Crystal record: Fr2CuAgTiS4 (C222)

This crystal was modelled from Fr2Cu2TiTe4 (C222; itself a constructed crystal) by replacing 50% of the Cu by Ag in an ordered pattern, then replacing Te by S.

How was it computed?
We optimised the atoms and lattice with plane-wave HSE06 in our DFT code, keeping the symmetry. For comparison we relaxed it with r2SCAN (our DFT code), the machine-learned potential PET-MAD-S 1.6+D3(BJ) and r2SCAN+D3(BJ)-ATM (our DFT code).

Computing times, on virtual CPUs of a shared AMD EPYC server
Method | k-points | One run
HSE06 (our DFT code) | 5×5×4 | 98 s on 4 CPUs
r2SCAN (our DFT code) | 5×5×4 | 81 s on 1 CPU
r2SCAN+D3(BJ)-ATM (our DFT code) | 5×5×4 | 58 s on 1 CPU
TM (VASP) | 5×5×4 | not given
PET-MAD-S 1.6+D3(BJ) | n/a | under 1 s on 1 CPU
One run is the wall time to compute the 9-atom cell from scratch, at fixed geometry with those k-points, plus any analysis of its bands, orbitals and charges, which differs between methods.

The formation energy's elemental references include the S8 molecule.

Where are the atoms?
The crystal is orthorhombic (C222). Its primitive cell in fractional coordinates:
a, b, c = 7.745, 7.745, 5.762 Å; α, β, γ = 90°, 90°, 133.24°
Ti 0.5 0.5 0
Ag 0 0 0
Cu 0.5 0.5 0.5
S 0.7992 0.616 0.7646
S 0.2008 0.384 0.7646
S 0.616 0.7992 0.2354
S 0.384 0.2008 0.2354
Fr 0 0.5 0.2622
Fr 0.5 0 0.7378

What is known of its stability?
At 0 K, HSE06 finds no imaginary vibration at the zone centre, though PBEsol in our DFT code finds a vibration that is very soft or unstable.

What does the calculation predict?
Property | HSE06 | r2SCAN | PET-MAD-S 1.6+D3(BJ) | r2SCAN+D3(BJ)-ATM
Band gap (eV) | 2.54 | 1.81 | n/a | 1.80
Formation energy (eV/atom) | −1.146 | −1.210 | −1.226 | −1.244
Volume per atom (Å³) | 27.98 | 27.52 | 27.06 | 26.92
Bulk modulus (GPa) | n/a | n/a | 30 | n/a
Harmonic-mean electron mass (m_e) | n/a | 0.935 | n/a | 0.896
Harmonic-mean hole mass (m_e) | n/a | 1.00 | n/a | 1.00

In HSE06 the gap is indirect.